Relaxed surfaces of Ni3Pt5 (Cmmm)

Miller indices refer to the conventional cell with roughly a = 7.6 Å, b = 7.8 Å, c = 3.8 Å. A slab's termination, or an adsorbate's site, needn't be the most stable one. Unless it was free, the lattice is the bulk crystal's, which may come from another functional.

A (221) slab (12 Ni and 20 Pt atoms, net moment 19.3 μB), relaxed in r2SCAN:
32
Lattice="5.3613 0 0 0.1783 9.3469 0 0 0 20.9468" pbc="T T F"
Pt 2.939 7.73 7.132
Pt 1.403 0.729 7.186
Ni 4.098 0.716 7.247
Ni 0.143 3.053 7.236
Pt 2.873 3.067 7.182
Pt 4.305 5.347 7.219
Ni 1.564 5.408 7.192
Pt 0.273 7.71 7.222
Pt 1.403 3.901 9.318
Ni 4.126 3.852 9.321
Ni 0.172 6.201 9.345
Ni 1.585 8.561 9.321
Pt 2.794 1.524 9.388
Pt 2.849 6.224 9.374
Pt 0.119 1.511 9.464
Pt 4.316 8.479 9.501
Pt 1.402 7.078 11.446
Pt 5.42 4.699 11.482
Ni 0.006 0.008 11.602
Pt 4.137 2.309 11.629
Ni 1.413 2.357 11.626
Pt 2.746 4.685 11.558
Ni 4.133 6.995 11.626
Pt 2.869 9.333 11.573
Pt 1.234 0.863 13.727
Ni 5.397 3.156 13.71
Ni 1.442 5.494 13.7
Pt 5.445 7.846 13.725
Ni 3.976 0.801 13.755
Pt 2.667 3.142 13.765
Pt 4.136 5.481 13.761
Pt 2.779 7.827 13.815

A (221) slab with H added as an adsorbate (1 H, 12 Ni and 20 Pt atoms, net moment 19.4 μB), relaxed in r2SCAN with the first 16 atoms held:
33
Lattice="5.3613 0 0 0.1783 9.3469 0 0 0 20.9468" pbc="T T F"
Pt 1.403 0.729 5.936
Pt 2.873 3.067 5.932
Ni 1.564 5.408 5.942
Pt 2.939 7.73 5.882
Ni 4.098 0.716 5.997
Ni 0.143 3.053 5.986
Pt 4.305 5.347 5.969
Pt 0.273 7.71 5.972
Pt 2.794 1.524 8.138
Pt 1.403 3.901 8.068
Ni 4.126 3.852 8.071
Ni 0.172 6.201 8.095
Pt 2.849 6.224 8.124
Ni 1.585 8.561 8.071
Pt 0.119 1.511 8.214
Pt 4.316 8.479 8.251
Pt 5.416 4.693 10.233
Pt 1.399 7.069 10.197
Ni 0.001 0.008 10.346
Pt 2.745 4.678 10.309
Pt 2.861 9.332 10.321
Pt 4.127 2.307 10.385
Ni 1.408 2.358 10.376
Ni 4.129 6.995 10.369
Pt 1.216 0.849 12.474
Ni 3.962 0.803 12.502
Pt 2.679 3.128 12.546
Ni 5.344 3.14 12.483
Ni 1.42 5.528 12.465
Pt 4.124 5.503 12.5
Pt 5.427 7.852 12.47
Pt 2.764 7.834 12.565
H 1.358 3.936 13.329

A (221) slab with H added as an adsorbate (1 H, 12 Ni and 20 Pt atoms, net moment 19.2 μB), relaxed in r2SCAN with the first 16 atoms held:
33
Lattice="5.3613 0 0 0.1783 9.3469 0 0 0 20.9468" pbc="T T F"
Pt 1.403 0.729 5.936
Pt 2.873 3.067 5.932
Ni 1.564 5.408 5.942
Pt 2.939 7.73 5.882
Ni 4.098 0.716 5.997
Ni 0.143 3.053 5.986
Pt 4.305 5.347 5.969
Pt 0.273 7.71 5.972
Pt 2.794 1.524 8.138
Pt 1.403 3.901 8.068
Ni 4.126 3.852 8.071
Ni 0.172 6.201 8.095
Pt 2.849 6.224 8.124
Ni 1.585 8.561 8.071
Pt 0.119 1.511 8.214
Pt 4.316 8.479 8.251
Pt 5.414 4.703 10.234
Pt 1.405 7.072 10.193
Ni 0.013 0.008 10.34
Pt 2.744 4.679 10.326
Pt 2.877 9.333 10.319
Pt 4.143 2.313 10.379
Ni 1.419 2.371 10.372
Ni 4.13 6.988 10.374
Pt 1.237 0.848 12.467
Ni 3.976 0.785 12.501
Ni 5.415 3.128 12.453
Ni 1.442 5.504 12.452
Pt 5.452 7.852 12.468
Pt 2.651 3.111 12.559
Pt 4.148 5.52 12.569
Pt 2.783 7.833 12.557
H 4.055 3.918 13.361

A (221) slab with H added as an adsorbate (1 H, 12 Ni and 20 Pt atoms, net moment 19.3 μB), relaxed in r2SCAN with the first 16 atoms held:
33
Lattice="5.3613 0 0 0.1783 9.3469 0 0 0 20.9468" pbc="T T F"
Pt 1.403 0.729 5.936
Pt 2.873 3.067 5.932
Ni 1.564 5.408 5.942
Pt 2.939 7.73 5.882
Ni 4.098 0.716 5.997
Ni 0.143 3.053 5.986
Pt 4.305 5.347 5.969
Pt 0.273 7.71 5.972
Pt 2.794 1.524 8.138
Pt 1.403 3.901 8.068
Ni 4.126 3.852 8.071
Ni 0.172 6.201 8.095
Pt 2.849 6.224 8.124
Ni 1.585 8.561 8.071
Pt 0.119 1.511 8.214
Pt 4.316 8.479 8.251
Pt 5.413 4.704 10.226
Pt 1.396 7.072 10.193
Ni 0.011 0.007 10.345
Pt 2.746 4.688 10.323
Pt 2.877 9.324 10.321
Pt 4.143 2.309 10.377
Ni 1.422 2.361 10.374
Ni 4.126 6.987 10.367
Pt 1.24 0.846 12.469
Ni 3.978 0.791 12.504
Pt 2.682 3.108 12.512
Ni 5.408 3.11 12.485
Ni 1.469 5.481 12.464
Pt 2.775 7.792 12.544
Pt 5.441 7.857 12.465
Pt 4.151 5.461 12.571
H 0.103 4.727 13.369

A (221) slab with S added as an adsorbate (12 Ni, 20 Pt and 1 S atoms, net moment 18.2 μB), relaxed in r2SCAN with the first 16 atoms held:
33
Lattice="5.3613 0 0 0.1783 9.3469 0 0 0 20.9468" pbc="T T F"
Pt 1.403 0.729 5.936
Pt 2.873 3.067 5.932
Ni 1.564 5.408 5.942
Pt 2.939 7.73 5.882
Ni 4.098 0.716 5.997
Ni 0.143 3.053 5.986
Pt 4.305 5.347 5.969
Pt 0.273 7.71 5.972
Pt 2.794 1.524 8.138
Pt 1.403 3.901 8.068
Ni 4.126 3.852 8.071
Ni 0.172 6.201 8.095
Pt 2.849 6.224 8.124
Ni 1.585 8.561 8.071
Pt 0.119 1.511 8.214
Pt 4.316 8.479 8.251
Pt 5.42 4.691 10.244
Pt 1.4 7.06 10.207
Ni 5.361 0.019 10.342
Pt 2.751 4.679 10.306
Pt 2.856 9.335 10.317
Pt 4.11 2.312 10.394
Ni 1.399 2.373 10.379
Ni 4.126 6.993 10.373
Ni 3.948 0.823 12.523
Pt 1.211 0.856 12.472
Ni 5.289 3.138 12.503
Ni 1.408 5.611 12.474
Pt 4.119 5.55 12.52
Pt 5.414 7.898 12.464
Pt 2.707 3.122 12.574
Pt 2.754 7.867 12.561
S 1.158 4.094 13.957

A (221) slab with S added as an adsorbate (12 Ni, 20 Pt and 1 S atoms, net moment 18.7 μB), relaxed in r2SCAN with the first 16 atoms held:
33
Lattice="5.3613 0 0 0.1783 9.3469 0 0 0 20.9468" pbc="T T F"
Pt 1.403 0.729 5.936
Pt 2.873 3.067 5.932
Ni 1.564 5.408 5.942
Pt 2.939 7.73 5.882
Ni 4.098 0.716 5.997
Ni 0.143 3.053 5.986
Pt 4.305 5.347 5.969
Pt 0.273 7.71 5.972
Pt 2.794 1.524 8.138
Pt 1.403 3.901 8.068
Ni 4.126 3.852 8.071
Ni 0.172 6.201 8.095
Pt 2.849 6.224 8.124
Ni 1.585 8.561 8.071
Pt 0.119 1.511 8.214
Pt 4.316 8.479 8.251
Pt 5.425 4.694 10.232
Pt 1.396 7.065 10.197
Ni 0.003 0.009 10.34
Pt 2.762 4.703 10.32
Pt 2.864 9.325 10.315
Pt 4.124 2.31 10.384
Ni 1.407 2.366 10.365
Ni 4.127 6.981 10.368
Pt 1.234 0.834 12.464
Ni 3.956 0.793 12.508
Pt 2.637 3.106 12.512
Ni 5.347 3.063 12.497
Ni 1.508 5.55 12.479
Pt 2.786 7.823 12.543
Pt 5.439 7.874 12.454
Pt 4.142 5.463 12.605
S 0.382 4.537 13.989

A (221) slab with S added as an adsorbate (12 Ni, 20 Pt and 1 S atoms, net moment 18.8 μB), relaxed in r2SCAN with the first 16 atoms held:
33
Lattice="5.3613 0 0 0.1783 9.3469 0 0 0 20.9468" pbc="T T F"
Pt 1.403 0.729 5.936
Pt 2.873 3.067 5.932
Ni 1.564 5.408 5.942
Pt 2.939 7.73 5.882
Ni 4.098 0.716 5.997
Ni 0.143 3.053 5.986
Pt 4.305 5.347 5.969
Pt 0.273 7.71 5.972
Pt 2.794 1.524 8.138
Pt 1.403 3.901 8.068
Ni 4.126 3.852 8.071
Ni 0.172 6.201 8.095
Pt 2.849 6.224 8.124
Ni 1.585 8.561 8.071
Pt 0.119 1.511 8.214
Pt 4.316 8.479 8.251
Pt 1.4 7.062 10.221
Ni 0.004 0.004 10.334
Pt 2.749 4.675 10.293
Pt 5.42 4.709 10.262
Pt 2.866 9.304 10.343
Pt 4.123 2.303 10.365
Ni 1.399 2.353 10.359
Ni 4.118 6.994 10.374
Ni 3.949 0.822 12.501
Pt 1.18 0.875 12.458
Pt 2.644 3.084 12.498
Ni 5.366 3.129 12.459
Ni 1.354 5.416 12.478
Pt 5.376 7.894 12.451
Pt 4.158 5.399 12.553
Pt 2.715 7.898 12.66
S 2.615 6.116 14.079
